Relaxed structures: Fm-3m Cu(111) on Pnnm CuSe2(101)

15 cells of Cu(111) on 2 of CuSe2(101), with [13-4] along [1-1-1]; the film is strained by −1.8% and −4.7% in the plane and +1.9% along its normal. The learned potential PET-MAD placed the film on the substrate, for up to three pairs of terminations. DFT then relaxed up to 6 Å on each side of the interface, with the rest of the substrate held and the rest of the film rigid, and the same atoms of each slab alone.

The interface (Cu106Se32), relaxed in r2SCAN+rVV10:
138
Lattice="6.1953 6.2471 0 -6.1953 6.2471 0 0 0 35.84" pbc="T T F"
Se 0.744 2.771 6.64
Se -3.842 5.895 6.644
Se 2.354 5.896 6.644
Se 0.744 9.018 6.64
Cu 0.123 0.475 7.412
Cu -3.223 3.602 7.417
Cu 2.972 3.603 7.417
Cu 0.123 6.722 7.412
Se -0.745 4.31 7.644
Se -2.352 7.436 7.648
Se 3.843 7.436 7.648
Se -0.745 10.557 7.644
Se 2.347 3.689 9.782
Se -5.447 6.812 9.78
Se 0.748 6.812 9.78
Se 2.347 9.936 9.782
Cu -0.048 4.447 10.178
Cu -3.052 7.575 10.184
Cu 3.143 7.575 10.184
Cu -0.048 10.694 10.178
Se -0.728 2.075 10.8
Se -2.369 5.199 10.8
Se 3.826 5.199 10.8
Se -0.728 8.322 10.8
Se 0.701 4.513 12.74
Se 2.423 7.727 12.712
Se 0.784 10.867 12.755
Se -3.856 7.648 12.862
Cu -0.035 2.176 13.159
Cu -3.039 5.264 13.161
Cu 3.116 5.33 13.221
Cu 0.028 8.447 13.217
Se -0.763 6.073 13.726
Se 5.545 6.15 13.835
Se -2.368 9.187 13.808
Se -2.355 2.993 13.906
Se 2.392 5.354 15.599
Se 0.836 8.577 15.601
Cu 0.297 6.322 16.169
Cu -0.121 12.342 16.236
Cu -3.054 9.296 16.277
Cu 3.073 9.287 16.36
Se 0.923 2.103 16.582
Se -0.678 4.112 16.737
Se -4.091 5.268 16.73
Se -0.829 10.079 16.729
Se -1.918 7.013 16.812
Se 3.849 6.987 16.801
Cu -0.352 1.817 18.847
Cu 3.342 3.93 18.848
Cu 0.864 3.952 18.828
Cu -5.318 5.989 18.846
Cu -0.371 6.01 18.756
Cu 2.105 6.006 18.776
Cu -4.101 8.134 18.811
Cu 0.864 8.075 18.819
Cu 2.107 10.142 18.806
Cu -1.625 3.893 18.918
Cu -2.867 6.005 18.865
Cu 4.596 5.99 18.891
Cu -1.616 8.093 18.924
Cu 3.325 8.089 18.875
Cu -0.364 10.152 19
Cu -0.363 0.416 20.933
Cu 0.865 2.512 20.943
Cu -2.847 4.59 20.946
Cu -0.369 4.591 20.946
Cu 2.105 4.59 20.898
Cu -4.083 6.685 20.944
Cu -1.606 6.652 20.948
Cu 0.866 6.663 20.88
Cu -2.849 8.75 20.948
Cu 2.1 8.762 20.913
Cu -1.607 2.489 20.955
Cu 3.334 6.665 20.969
Cu -0.366 8.741 20.993
Cu -1.617 10.84 20.983
Cu 0.879 10.845 20.981
Cu 0.871 1.105 23.043
Cu -2.849 3.181 23.046
Cu 2.111 3.188 23.037
Cu 0.876 5.268 23.033
Cu 3.34 5.265 23.049
Cu -0.363 7.34 23.044
Cu 4.589 7.345 23.05
Cu 2.099 7.355 23.028
Cu -0.369 3.187 23.051
Cu -4.08 5.272 23.052
Cu -1.606 5.264 23.055
Cu -2.842 7.351 23.053
Cu -1.609 9.432 23.064
Cu 0.872 9.434 23.059
Cu -0.369 11.518 23.065
Cu -0.368 1.792 25.152
Cu -1.607 3.874 25.152
Cu 0.871 3.874 25.152
Cu 3.349 3.875 25.152
Cu -5.325 5.957 25.152
Cu -2.846 5.957 25.152
Cu -0.368 5.957 25.152
Cu 2.11 5.957 25.152
Cu 4.588 5.957 25.152
Cu -4.085 8.039 25.152
Cu -1.607 8.039 25.152
Cu 0.871 8.039 25.152
Cu 3.349 8.039 25.152
Cu -0.368 10.122 25.152
Cu 2.11 10.122 25.152
Cu -0.371 0.377 27.221
Cu -1.61 2.459 27.221
Cu 0.868 2.459 27.221
Cu -2.849 4.542 27.221
Cu -0.371 4.542 27.221
Cu 2.107 4.542 27.221
Cu -4.088 6.624 27.221
Cu -1.61 6.624 27.221
Cu 0.868 6.624 27.221
Cu 3.346 6.624 27.221
Cu -2.849 8.706 27.221
Cu -0.371 8.706 27.221
Cu 2.107 8.706 27.221
Cu -1.61 10.789 27.221
Cu 0.868 10.789 27.221
Cu 0.869 1.048 29.295
Cu -2.848 3.131 29.295
Cu -0.37 3.131 29.295
Cu 2.109 3.131 29.295
Cu -4.087 5.213 29.295
Cu -1.609 5.213 29.295
Cu 0.869 5.213 29.295
Cu 3.348 5.213 29.295
Cu -2.848 7.295 29.295
Cu -0.37 7.295 29.295
Cu 2.109 7.295 29.295
Cu 4.587 7.295 29.295
Cu -1.609 9.378 29.295
Cu 0.869 9.378 29.295
Cu -0.37 11.46 29.295

The strained slab of Fm-3m Cu(111) alone (Cu90), relaxed in r2SCAN+rVV10:
90
Lattice="6.1953 6.2471 0 -6.1953 6.2471 0 0 0 24" pbc="T T F"
Cu -0.355 1.811 6.74
Cu -1.594 3.893 6.741
Cu 0.884 3.893 6.74
Cu 3.362 3.894 6.74
Cu -5.311 5.976 6.74
Cu -2.833 5.976 6.74
Cu -0.355 5.976 6.74
Cu 2.123 5.976 6.74
Cu 4.602 5.976 6.74
Cu -4.072 8.058 6.741
Cu -1.594 8.058 6.74
Cu 0.884 8.058 6.741
Cu 3.362 8.058 6.74
Cu -0.355 10.141 6.74
Cu 2.123 10.14 6.74
Cu -0.355 0.395 8.839
Cu -1.594 2.478 8.839
Cu 0.884 2.478 8.839
Cu -2.833 4.56 8.838
Cu -0.355 4.56 8.839
Cu 2.123 4.56 8.839
Cu -4.072 6.642 8.84
Cu -1.594 6.642 8.839
Cu 0.884 6.642 8.839
Cu 3.362 6.643 8.839
Cu -2.833 8.725 8.839
Cu -0.355 8.725 8.839
Cu 2.123 8.725 8.839
Cu -1.594 10.807 8.839
Cu 0.884 10.807 8.839
Cu 0.884 1.066 10.935
Cu -2.833 3.149 10.934
Cu -0.355 3.149 10.934
Cu 2.123 3.149 10.934
Cu -4.072 5.231 10.934
Cu -1.594 5.231 10.934
Cu 0.884 5.231 10.934
Cu 3.362 5.231 10.934
Cu -2.833 7.313 10.935
Cu -0.355 7.313 10.934
Cu 2.123 7.313 10.935
Cu 4.601 7.313 10.935
Cu -1.594 9.396 10.935
Cu 0.884 9.396 10.935
Cu -0.355 11.478 10.934
Cu -0.355 1.736 13.037
Cu -1.594 3.818 13.037
Cu 0.884 3.818 13.037
Cu 3.362 3.818 13.037
Cu -5.311 5.9 13.037
Cu -2.833 5.9 13.037
Cu -0.355 5.9 13.037
Cu 2.123 5.9 13.037
Cu 4.601 5.9 13.037
Cu -4.072 7.983 13.037
Cu -1.594 7.983 13.037
Cu 0.884 7.983 13.037
Cu 3.362 7.983 13.037
Cu -0.355 10.065 13.037
Cu 2.123 10.065 13.037
Cu -1.597 2.403 15.106
Cu 0.881 2.403 15.106
Cu -2.836 4.485 15.106
Cu -0.358 4.485 15.106
Cu 2.12 4.485 15.106
Cu -4.075 6.567 15.106
Cu -1.597 6.567 15.106
Cu 0.881 6.567 15.106
Cu 3.359 6.567 15.106
Cu 5.837 6.567 15.106
Cu -2.836 8.65 15.106
Cu -0.358 8.65 15.106
Cu 2.12 8.65 15.106
Cu -1.597 10.732 15.106
Cu 0.881 10.732 15.106
Cu 0.883 0.992 17.18
Cu -2.834 3.074 17.18
Cu -0.356 3.074 17.18
Cu 2.122 3.074 17.18
Cu -4.073 5.156 17.18
Cu -1.595 5.156 17.18
Cu 0.883 5.156 17.18
Cu 3.361 5.157 17.18
Cu -2.834 7.239 17.18
Cu -0.356 7.239 17.18
Cu 2.122 7.239 17.18
Cu 4.6 7.239 17.18
Cu -1.595 9.321 17.18
Cu 0.883 9.321 17.18
Cu -0.356 11.404 17.18
